Relaxed structures: Fd-3m YPt2(111) on I4/mmm Pt2Si(101)

4 cells of YPt2(111) on 7 of Pt2Si(101), with [1-10] along [15-1]; the film is strained by +1.0% and −3.5% in the plane and +1.1% along its normal. The learned potential PET-MAD placed the film on the substrate, for up to three pairs of terminations. DFT then relaxed up to 6 Å on each side of the interface, with the rest of the substrate held and the rest of the film rigid, and the same atoms of each slab alone.

The interface (104 Pt, 28 Si and 24 Y atoms), relaxed in r2SCAN+rVV10:
156
Lattice="-9.8447 3.5694 0 -7.8758 -7.1388 0 0 0 38.4" pbc="T T F"
Pt -9.848 -5.553 7.079
Pt -15.754 -1.983 7.079
Pt -11.816 -1.983 7.079
Pt -7.878 -1.983 7.079
Pt -3.941 -1.983 7.079
Pt -9.848 1.586 7.079
Pt -5.91 1.586 7.079
Si -7.877 -6.762 7.558
Si -13.784 -3.193 7.558
Si -9.846 -3.193 7.558
Si -5.908 -3.193 7.558
Si -11.815 0.376 7.558
Si -7.877 0.376 7.558
Si -3.939 0.376 7.558
Pt -11.815 -4.35 8.519
Pt -7.877 -4.35 8.519
Pt -13.784 -0.781 8.519
Pt -9.846 -0.781 8.519
Pt -5.909 -0.781 8.519
Pt -1.971 -0.781 8.519
Pt -7.877 2.788 8.519
Pt -7.877 -6.721 10.095
Pt -13.783 -3.152 10.095
Pt -9.845 -3.152 10.095
Pt -5.908 -3.152 10.095
Pt -11.814 0.417 10.095
Pt -7.876 0.417 10.095
Pt -3.939 0.418 10.095
Si -11.814 -4.371 10.927
Si -7.876 -4.371 10.927
Si -13.783 -0.802 10.927
Si -9.845 -0.802 10.927
Si -5.907 -0.802 10.927
Si -1.969 -0.802 10.927
Si -7.876 2.768 10.927
Pt -9.845 -5.586 11.732
Pt -15.752 -2.017 11.732
Pt -11.814 -2.017 11.732
Pt -7.876 -2.017 11.732
Pt -3.938 -2.017 11.732
Pt -9.845 1.553 11.732
Pt -5.907 1.553 11.732
Pt -11.814 -4.5 13.374
Pt -7.876 -4.5 13.374
Pt -13.783 -0.931 13.374
Pt -9.845 -0.931 13.374
Pt -5.907 -0.931 13.374
Pt -1.969 -0.931 13.374
Pt -7.876 2.639 13.374
Si -5.915 1.42 14.148
Si -9.823 -5.699 14.222
Si -11.789 -2.167 14.167
Si -7.872 -2.156 14.226
Si -15.775 -2.139 14.217
Si -3.974 -2.147 14.164
Si -9.824 1.451 14.172
Pt -11.812 0.23 14.904
Pt -7.886 -6.908 15.041
Pt -9.816 -3.359 15.046
Pt -5.928 -3.392 15.034
Pt -13.81 -3.305 15.006
Pt -7.896 0.179 15.01
Pt -3.895 0.225 15.011
Pt -5.91 1.427 16.494
Pt -3.97 -2.233 16.551
Pt -11.751 -2.121 16.562
Pt -9.891 1.44 16.575
Pt -9.72 -5.655 16.721
Pt -7.84 -2.277 16.722
Pt -15.887 -2.123 16.724
Si -11.83 0.208 17.279
Si -13.892 -3.309 17.448
Si -7.836 0.148 17.46
Si -3.878 0.356 17.457
Si -5.832 -3.378 17.769
Si -9.824 -3.238 17.768
Si -7.987 -6.969 17.854
Pt -11.916 -4.434 18.02
Pt -5.777 -0.89 18.044
Pt -7.882 2.465 18.07
Pt -13.648 -1.097 18.226
Pt -2.171 -1.073 18.208
Pt -9.824 -0.788 18.239
Pt -7.854 -4.535 18.639
Y -10.465 -5.503 20.019
Y -15.709 -2.786 20.008
Y -7.39 -1.723 20.041
Pt -5.811 1.368 19.993
Y -11.808 0.191 20.144
Pt -5.207 -3.644 20.231
Pt -9.975 -2.606 20.205
Pt -0.706 -0.354 20.284
Y -12.655 -3.027 20.745
Y -8.662 1.164 20.705
Y -4.19 -1.012 20.752
Y -7.875 -4.525 21.5
Pt -14.567 -4.42 22.41
Pt -6.612 -0.024 22.404
Pt -4.393 1.421 22.43
Pt -10.996 -1.162 22.525
Pt -13.346 0.128 22.53
Pt -10.415 -3.796 22.618
Pt -17.082 -3.648 22.591
Pt -5.986 -2.667 22.627
Pt -11.121 1.642 22.564
Pt -8.54 -1.904 22.738
Pt -15.165 -1.744 22.719
Pt -1.869 0.662 22.729
Y -12.789 -2.784 24.188
Y -3.944 -1.004 24.174
Y -8.856 0.795 24.152
Y -7.882 -4.572 24.474
Pt -10.911 -5.192 24.799
Pt -15.666 -3.444 24.792
Pt -6.852 -1.467 24.798
Pt -11.797 0.18 24.767
Y -4.881 -3.948 25.351
Y -9.803 -2.163 25.351
Y -0.943 -0.379 25.351
Y -5.865 1.406 25.351
Pt -6.863 -5.746 27.007
Pt -9.325 -4.852 27.006
Pt -11.785 -3.961 27.007
Pt -14.247 -3.067 27.006
Pt -7.354 -3.068 27.007
Pt -2.925 -2.177 27.007
Pt -12.277 -1.284 27.007
Pt -5.387 -1.282 27.006
Pt -7.847 -0.392 27.007
Pt -10.31 0.502 27.006
Pt -3.416 0.501 27.007
Pt -8.339 2.286 27.007
Y -4.869 -3.94 28.705
Y -9.792 -2.155 28.705
Y -0.931 -0.37 28.705
Y -5.854 1.414 28.705
Pt -7.832 -4.545 29.178
Pt -12.755 -2.76 29.178
Pt -3.894 -0.976 29.178
Pt -8.817 0.809 29.178
Y -10.738 -5.097 30.175
Y -15.66 -3.313 30.175
Y -6.8 -1.528 30.175
Y -11.722 0.257 30.175
Pt -6.287 -4.199 31.304
Pt -8.776 -3.287 31.327
Pt -11.209 -2.414 31.304
Pt -13.699 -1.502 31.327
Pt -2.349 -0.63 31.304
Pt -4.838 0.282 31.327
Pt -7.271 1.155 31.304
Pt -9.761 2.067 31.327
Pt -8.282 -6.016 31.352
Pt -13.204 -4.231 31.352
Pt -4.344 -2.446 31.352
Pt -9.266 -0.662 31.352

The strained slab of Fd-3m YPt2(111) alone (48 Pt and 24 Y atoms), relaxed in r2SCAN+rVV10:
72
Lattice="-9.8447 3.5694 0 -7.8758 -7.1388 0 0 0 25.6" pbc="T T F"
Y -15.794 -3.42 6.949
Y -10.854 -5.176 7.041
Y -11.879 0.111 7.135
Y -6.986 -1.666 7.151
Pt -1.108 -0.393 7.533
Pt -6.038 1.473 7.54
Pt -4.931 -4.182 7.558
Pt -9.836 -2.354 7.57
Y -7.835 -4.616 8.342
Y -12.815 -2.823 8.348
Y -3.87 -0.957 8.332
Y -8.799 0.843 8.351
Pt -17.072 -3.683 9.63
Pt -12.174 -5.521 9.671
Pt -6.003 -2.799 9.724
Pt -10.929 -1.01 9.726
Pt -6.335 -0.102 9.83
Pt -13.323 0.086 9.802
Pt -9.687 -6.329 9.927
Pt -10.283 -3.658 9.933
Pt -8.421 -1.752 9.852
Pt -11.208 1.701 9.883
Pt -14.615 -4.554 9.968
Pt -15.153 -1.86 9.974
Y -7.855 -4.57 11.575
Y -12.768 -2.787 11.585
Y -3.936 -1.008 11.555
Y -8.855 0.772 11.567
Pt -11.783 0.153 12.05
Pt -10.862 -5.193 12.065
Pt -15.808 -3.404 12.068
Pt -6.84 -1.619 12.05
Y -4.873 -3.963 12.613
Y -9.795 -2.178 12.613
Y -0.935 -0.393 12.613
Y -5.857 1.391 12.613
Pt -6.855 -5.761 14.269
Pt -9.317 -4.866 14.268
Pt -11.777 -3.976 14.269
Pt -14.24 -3.082 14.268
Pt -7.347 -3.083 14.269
Pt -2.917 -2.192 14.269
Pt -12.269 -1.298 14.269
Pt -5.38 -1.297 14.268
Pt -7.839 -0.407 14.269
Pt -10.302 0.488 14.268
Pt -3.409 0.486 14.269
Pt -8.331 2.271 14.269
Y -4.862 -3.954 15.967
Y -9.784 -2.17 15.967
Y -0.924 -0.385 15.967
Y -5.846 1.4 15.967
Pt -7.825 -4.56 16.44
Pt -12.747 -2.775 16.44
Pt -3.887 -0.99 16.44
Pt -8.809 0.794 16.44
Y -10.73 -5.112 17.438
Y -15.653 -3.327 17.438
Y -6.792 -1.543 17.438
Y -11.715 0.242 17.438
Pt -8.274 -6.031 18.614
Pt -13.197 -4.246 18.614
Pt -6.279 -4.214 18.566
Pt -8.769 -3.302 18.589
Pt -4.336 -2.461 18.614
Pt -11.201 -2.429 18.566
Pt -13.691 -1.517 18.589
Pt -9.259 -0.677 18.614
Pt -2.341 -0.644 18.566
Pt -4.831 0.268 18.589
Pt -7.263 1.14 18.566
Pt -9.753 2.052 18.589

The interface (104 Pt, 28 Si and 24 Y atoms), relaxed in r2SCAN+rVV10:
156
Lattice="-9.8447 3.5694 0 -7.8758 -7.1388 0 0 0 38.4" pbc="T T F"
Pt -9.848 -5.553 6.843
Pt -15.754 -1.983 6.843
Pt -11.816 -1.983 6.843
Pt -7.878 -1.983 6.843
Pt -3.941 -1.983 6.843
Pt -9.848 1.586 6.843
Pt -5.91 1.586 6.843
Si -7.877 -6.762 7.322
Si -13.784 -3.193 7.322
Si -9.846 -3.193 7.322
Si -5.908 -3.193 7.322
Si -11.815 0.376 7.322
Si -7.877 0.376 7.322
Si -3.939 0.376 7.322
Pt -11.815 -4.35 8.283
Pt -7.877 -4.35 8.283
Pt -13.784 -0.781 8.283
Pt -9.846 -0.781 8.283
Pt -5.909 -0.781 8.283
Pt -1.971 -0.781 8.283
Pt -7.877 2.788 8.283
Pt -7.877 -6.721 9.858
Pt -13.783 -3.152 9.858
Pt -9.845 -3.152 9.858
Pt -5.908 -3.152 9.858
Pt -11.814 0.417 9.858
Pt -7.876 0.417 9.858
Pt -3.939 0.418 9.858
Si -11.814 -4.371 10.691
Si -7.876 -4.371 10.691
Si -13.783 -0.802 10.691
Si -9.845 -0.802 10.691
Si -5.907 -0.802 10.691
Si -1.969 -0.802 10.691
Si -7.876 2.768 10.691
Pt -9.845 -5.586 11.496
Pt -15.752 -2.017 11.496
Pt -11.814 -2.017 11.496
Pt -7.876 -2.017 11.496
Pt -3.938 -2.017 11.496
Pt -9.845 1.553 11.496
Pt -5.907 1.553 11.496
Pt -11.814 -4.5 13.138
Pt -7.876 -4.5 13.138
Pt -13.783 -0.931 13.138
Pt -9.845 -0.931 13.138
Pt -5.907 -0.931 13.138
Pt -1.969 -0.931 13.138
Pt -7.876 2.639 13.138
Si -9.845 -5.701 13.94
Si -3.938 -2.153 13.934
Si -15.745 -2.142 13.949
Si -9.845 1.429 13.935
Si -5.905 1.431 13.945
Si -11.808 -2.146 13.955
Si -7.877 -2.148 13.952
Pt -3.941 0.219 14.749
Pt -7.881 -6.9 14.761
Pt -13.776 -3.357 14.781
Pt -9.851 -3.355 14.786
Pt -5.912 -3.363 14.782
Pt -11.806 0.211 14.776
Pt -7.864 0.222 14.771
Pt -9.878 -5.704 16.345
Pt -3.94 -2.156 16.326
Pt -9.821 1.47 16.328
Pt -15.726 -2.182 16.366
Pt -11.808 -2.19 16.378
Pt -7.894 -2.162 16.36
Pt -5.908 1.441 16.378
Si -7.872 -6.895 17.306
Si -13.768 -3.339 17.334
Si -5.879 -3.344 17.308
Si -3.961 0.24 17.264
Si -11.811 0.288 17.305
Si -7.866 0.283 17.268
Si -9.882 -3.325 17.405
Pt -7.856 -4.556 17.803
Pt -5.909 -0.97 17.847
Pt -9.872 -0.922 17.811
Pt -1.994 -0.935 17.831
Pt -13.71 -0.963 17.887
Pt -11.847 -4.62 18.023
Pt -7.897 2.661 18.014
Pt -5.322 -3.082 19.732
Pt -8.22 0.327 19.68
Pt -9.659 -4.153 19.823
Pt -10.752 1.15 19.862
Pt -14.582 -2.324 20.026
Pt -1.248 0.347 20.042
Pt -6.164 2.1 20.068
Pt -3.326 -1.325 20.152
Pt -7.138 -4.973 20.302
Pt -12.09 -3.219 20.309
Pt -10.125 -1.548 20.314
Pt -5.804 -0.457 20.417
Y -12.706 -0.474 21.119
Y -8.704 2.913 21.057
Y -3.71 1.278 21.337
Y -7.714 -2.368 21.429
Pt -9.618 0.207 22.184
Pt -8.856 -5.268 22.26
Pt -13.808 -3.562 22.287
Pt -4.794 -2.022 22.267
Y -1.819 -1.157 22.695
Y -5.766 -4.846 22.782
Y -10.773 -2.911 22.831
Y -6.792 0.68 22.806
Pt -11.325 -0.217 24.319
Pt -7.719 -6.49 24.427
Pt -12.66 -4.788 24.393
Pt -8.302 -3.824 24.444
Pt -6.387 -1.987 24.414
Pt -4.302 -0.335 24.399
Pt -10.21 -5.695 24.511
Pt -13.201 -2.11 24.487
Pt -8.864 -1.156 24.463
Pt -9.319 1.521 24.499
Pt -15.142 -3.935 24.555
Pt -3.974 -3.026 24.557
Y -5.848 -4.76 26.103
Y -10.77 -2.976 26.103
Y -1.91 -1.191 26.103
Y -6.832 0.594 26.103
Pt -7.83 -2.389 26.674
Pt -12.752 -0.605 26.674
Pt -3.892 1.18 26.674
Pt -8.814 2.965 26.674
Y -8.831 -5.38 27.167
Y -13.753 -3.596 27.167
Y -4.893 -1.811 27.167
Y -9.815 -0.026 27.167
Pt -11.277 -4.481 28.882
Pt -6.854 -3.596 28.881
Pt -16.2 -2.696 28.882
Pt -9.317 -2.693 28.907
Pt -11.777 -1.811 28.881
Pt -14.239 -0.908 28.907
Pt -7.34 -0.911 28.882
Pt -2.916 -0.027 28.881
Pt -12.262 0.873 28.882
Pt -5.379 0.877 28.907
Pt -7.839 1.758 28.881
Pt -10.301 2.661 28.907
Y -8.824 -5.373 30.406
Y -13.746 -3.588 30.406
Y -4.886 -1.803 30.406
Y -9.808 -0.018 30.406
Pt -5.896 -4.783 31.186
Pt -10.819 -2.998 31.186
Pt -1.958 -1.214 31.186
Pt -6.881 0.571 31.186
Y -7.904 -2.443 31.591
Y -12.826 -0.659 31.591
Y -3.966 1.126 31.591
Y -8.888 2.911 31.591

The strained slab of Fd-3m YPt2(111) alone (48 Pt and 24 Y atoms), relaxed in r2SCAN+rVV10:
72
Lattice="-9.8447 3.5694 0 -7.8758 -7.1388 0 0 0 25.6" pbc="T T F"
Pt -7.208 -4.995 7.113
Pt -9.696 -4.09 7.074
Pt -12.131 -3.21 7.115
Pt -5.261 -3.243 7.057
Pt -14.618 -2.305 7.074
Pt -10.184 -1.458 7.053
Pt -3.268 -1.424 7.071
Pt -5.758 -0.524 7.092
Pt -1.313 0.323 7.054
Pt -8.191 0.362 7.078
Pt -10.679 1.261 7.092
Pt -6.235 2.107 7.055
Y -7.713 -2.325 8.273
Y -12.637 -0.54 8.274
Y -3.78 1.238 8.276
Y -8.704 3.022 8.276
Pt -8.774 -5.341 9.214
Pt -13.702 -3.557 9.214
Pt -4.753 -1.782 9.208
Pt -9.687 -0.006 9.209
Y -5.795 -4.745 9.74
Y -10.716 -2.956 9.74
Y -1.863 -1.172 9.738
Y -6.784 0.615 9.74
Pt -7.636 -6.53 11.342
Pt -12.559 -4.756 11.333
Pt -6.451 -2.006 11.264
Pt -11.361 -0.185 11.292
Pt -8.324 -3.897 11.434
Pt -13.206 -2.11 11.421
Pt -4.386 -0.334 11.446
Pt -9.278 1.466 11.424
Pt -10.161 -5.831 11.46
Pt -15.07 -4.011 11.476
Pt -4.022 -3.016 11.494
Pt -8.94 -1.22 11.497
Y -5.825 -4.78 13.051
Y -10.747 -2.995 13.051
Y -1.887 -1.21 13.051
Y -6.809 0.575 13.051
Pt -7.807 -2.408 13.622
Pt -12.729 -0.624 13.622
Pt -3.869 1.161 13.622
Pt -8.791 2.946 13.622
Y -8.808 -5.4 14.115
Y -13.73 -3.615 14.115
Y -4.87 -1.83 14.115
Y -9.792 -0.046 14.115
Pt -11.255 -4.5 15.83
Pt -6.831 -3.615 15.829
Pt -16.177 -2.715 15.83
Pt -11.754 -1.831 15.829
Pt -7.317 -0.93 15.83
Pt -2.893 -0.046 15.829
Pt -12.239 0.854 15.83
Pt -7.816 1.739 15.829
Pt -9.294 -2.712 15.855
Pt -14.216 -0.927 15.855
Pt -5.356 0.857 15.855
Pt -10.278 2.642 15.855
Y -8.801 -5.392 17.353
Y -13.723 -3.607 17.353
Y -4.863 -1.822 17.353
Y -9.785 -0.038 17.353
Pt -5.873 -4.802 18.134
Pt -10.796 -3.017 18.134
Pt -1.935 -1.233 18.134
Pt -6.858 0.552 18.134
Y -7.881 -2.463 18.538
Y -12.803 -0.678 18.538
Y -3.943 1.107 18.538
Y -8.865 2.891 18.538

The interface (104 Pt, 28 Si and 24 Y atoms), relaxed in r2SCAN+rVV10:
156
Lattice="-9.8447 3.5694 0 -7.8758 -7.1388 0 0 0 40.32" pbc="T T F"
Pt -9.848 -5.553 7.412
Pt -15.754 -1.983 7.412
Pt -11.816 -1.983 7.412
Pt -7.878 -1.983 7.412
Pt -3.941 -1.983 7.412
Pt -9.848 1.586 7.412
Pt -5.91 1.586 7.412
Si -7.877 -6.762 7.892
Si -13.784 -3.193 7.892
Si -9.846 -3.193 7.892
Si -5.908 -3.193 7.892
Si -11.815 0.376 7.892
Si -7.877 0.376 7.892
Si -3.939 0.376 7.892
Pt -11.815 -4.35 8.852
Pt -7.877 -4.35 8.852
Pt -13.784 -0.781 8.852
Pt -9.846 -0.781 8.852
Pt -5.909 -0.781 8.852
Pt -1.971 -0.781 8.852
Pt -7.877 2.788 8.852
Pt -7.877 -6.721 10.428
Pt -13.783 -3.152 10.428
Pt -9.845 -3.152 10.428
Pt -5.908 -3.152 10.428
Pt -11.814 0.417 10.428
Pt -7.876 0.417 10.428
Pt -3.939 0.418 10.428
Si -11.814 -4.371 11.26
Si -7.876 -4.371 11.26
Si -13.783 -0.802 11.26
Si -9.845 -0.802 11.26
Si -5.907 -0.802 11.26
Si -1.969 -0.802 11.26
Si -7.876 2.768 11.26
Pt -9.845 -5.586 12.065
Pt -15.752 -2.017 12.065
Pt -11.814 -2.017 12.065
Pt -7.876 -2.017 12.065
Pt -3.938 -2.017 12.065
Pt -9.845 1.553 12.065
Pt -5.907 1.553 12.065
Pt -11.814 -4.5 13.707
Pt -7.876 -4.5 13.707
Pt -13.783 -0.931 13.707
Pt -9.845 -0.931 13.707
Pt -5.907 -0.931 13.707
Pt -1.969 -0.931 13.707
Pt -7.876 2.639 13.707
Si -9.856 -5.711 14.523
Si -11.822 -2.156 14.488
Si -15.738 -2.133 14.524
Si -7.85 -2.15 14.532
Si -3.955 -2.14 14.537
Si -9.833 1.405 14.513
Si -5.918 1.412 14.544
Pt -7.873 -6.943 15.27
Pt -9.799 -3.364 15.347
Pt -13.816 -3.394 15.359
Pt -5.894 -3.363 15.38
Pt -11.836 0.245 15.351
Pt -7.885 0.185 15.369
Pt -3.935 0.196 15.369
Pt -11.809 -2.183 16.834
Pt -9.748 -5.821 16.948
Pt -9.816 1.429 16.948
Pt -15.862 -2.231 16.957
Pt -7.743 -2.154 17.006
Pt -4.031 -2.101 17.031
Pt -5.947 1.227 17.001
Si -7.875 -7.037 17.701
Si -13.888 -3.45 17.814
Si -9.734 -3.373 17.799
Si -11.847 0.314 17.798
Si -3.901 0.143 17.909
Si -5.977 -3.36 18.007
Si -7.798 0.189 18.017
Pt -11.775 -4.552 18.058
Pt -13.808 -1.052 18.121
Pt -9.874 -0.967 18.169
Pt -7.897 -4.554 18.741
Pt -1.986 -1.037 18.733
Pt -7.847 2.497 18.739
Pt -5.842 -1.018 19.149
Y -3.805 -3.11 20.325
Y -8.53 -1.924 20.291
Y -5.154 1.835 20.278
Y -7.83 -6.917 20.491
Pt -15.322 -4.368 21.741
Pt -8.107 -4.351 21.698
Pt -1.937 -1.466 21.697
Pt -4.409 -0.493 21.846
Pt -6.978 0.039 21.84
Pt -13.153 -2.816 21.921
Pt -6.133 -2.516 21.932
Pt -11.453 -0.635 21.928
Pt -10.235 -5.908 22.044
Pt -10.532 -3.293 21.986
Pt -15.451 -1.646 22.021
Pt -9.441 0.985 22.054
Y -7.788 -6.974 23.642
Y -12.726 -5.176 23.558
Y -3.835 -3.392 23.605
Y -8.778 -1.613 23.574
Pt -2.857 -0.505 24.045
Pt -6.875 -3.967 24.055
Pt -11.733 -2.184 24.075
Pt -7.71 1.399 24.05
Y -14.643 -2.782 24.642
Y -5.785 -0.982 24.609
Y -9.725 -4.557 24.653
Y -10.704 0.786 24.665
Pt -7.271 -5.463 26.291
Pt -12.193 -3.678 26.291
Pt -5.304 -3.677 26.29
Pt -7.764 -2.787 26.291
Pt -10.226 -1.892 26.29
Pt -3.333 -1.893 26.291
Pt -12.686 -1.002 26.291
Pt -8.255 -0.109 26.291
Pt -1.366 -0.107 26.29
Pt -3.826 0.783 26.291
Pt -6.288 1.677 26.29
Pt -8.748 2.567 26.291
Y -9.737 -4.567 27.924
Y -14.659 -2.782 27.924
Y -5.799 -0.998 27.924
Y -10.721 0.787 27.924
Pt -7.747 -6.938 28.489
Pt -12.669 -5.153 28.489
Pt -3.809 -3.368 28.489
Pt -8.731 -1.584 28.489
Y -6.745 -3.949 29.032
Y -11.668 -2.164 29.032
Y -2.807 -0.379 29.032
Y -7.73 1.405 29.032
Pt -8.895 -5.825 30.65
Pt -13.817 -4.04 30.65
Pt -4.957 -2.255 30.65
Pt -9.88 -0.471 30.65
Pt -11.222 -4.597 30.677
Pt -9.03 -3.104 30.673
Pt -16.144 -2.812 30.677
Pt -13.952 -1.319 30.673
Pt -7.284 -1.028 30.677
Pt -5.092 0.466 30.673
Pt -12.206 0.757 30.677
Pt -10.014 2.25 30.673
Y -6.725 -3.97 32.384
Y -11.648 -2.185 32.384
Y -2.788 -0.4 32.384
Y -7.71 1.384 32.384
Pt -9.659 -4.504 32.925
Pt -14.581 -2.719 32.925
Pt -5.721 -0.934 32.925
Pt -10.643 0.85 32.925

The strained slab of Fd-3m YPt2(111) alone (48 Pt and 24 Y atoms), relaxed in r2SCAN+rVV10:
72
Lattice="-9.8447 3.5694 0 -7.8758 -7.1388 0 0 0 25.6" pbc="T T F"
Y -7.789 -6.989 6.57
Y -12.712 -5.202 6.57
Y -3.852 -3.421 6.57
Y -8.775 -1.635 6.569
Pt -10.435 -6.022 7.986
Pt -8.239 -4.557 7.993
Pt -15.356 -4.237 7.986
Pt -10.542 -3.317 8.017
Pt -13.161 -2.77 7.993
Pt -6.497 -2.452 7.985
Pt -15.465 -1.533 8.018
Pt -4.3 -0.989 7.993
Pt -11.418 -0.667 7.986
Pt -6.602 0.253 8.018
Pt -9.221 0.798 7.991
Pt -11.524 2.038 8.018
Y -7.774 -6.968 9.728
Y -12.696 -5.184 9.729
Y -3.837 -3.4 9.729
Y -8.76 -1.614 9.729
Pt -6.784 -3.978 10.182
Pt -11.706 -2.195 10.182
Pt -2.846 -0.409 10.182
Pt -7.769 1.375 10.182
Y -9.703 -4.562 10.762
Y -14.626 -2.778 10.763
Y -5.765 -0.993 10.762
Y -10.688 0.794 10.762
Pt -7.254 -5.463 12.42
Pt -12.176 -3.678 12.42
Pt -5.286 -3.677 12.419
Pt -7.747 -2.787 12.42
Pt -10.209 -1.892 12.419
Pt -3.316 -1.894 12.42
Pt -12.669 -1.002 12.42
Pt -8.238 -0.109 12.42
Pt -1.349 -0.108 12.419
Pt -3.809 0.783 12.42
Pt -6.271 1.677 12.419
Pt -8.731 2.567 12.42
Y -9.719 -4.567 14.053
Y -14.642 -2.783 14.053
Y -5.782 -0.998 14.053
Y -10.704 0.787 14.053
Pt -7.729 -6.938 14.619
Pt -12.652 -5.153 14.619
Pt -3.791 -3.368 14.619
Pt -8.714 -1.584 14.619
Y -6.728 -3.949 15.161
Y -11.65 -2.164 15.161
Y -2.79 -0.38 15.161
Y -7.712 1.405 15.161
Pt -8.878 -5.825 16.779
Pt -11.204 -4.597 16.806
Pt -13.8 -4.04 16.779
Pt -9.012 -3.104 16.802
Pt -16.127 -2.813 16.806
Pt -4.94 -2.255 16.779
Pt -13.935 -1.319 16.802
Pt -7.266 -1.028 16.806
Pt -9.862 -0.471 16.779
Pt -5.074 0.465 16.802
Pt -12.189 0.757 16.806
Pt -9.997 2.25 16.802
Y -6.708 -3.97 18.513
Y -11.63 -2.185 18.513
Y -2.77 -0.4 18.513
Y -7.693 1.384 18.513
Pt -9.642 -4.504 19.054
Pt -14.564 -2.719 19.054
Pt -5.704 -0.934 19.054
Pt -10.626 0.85 19.054
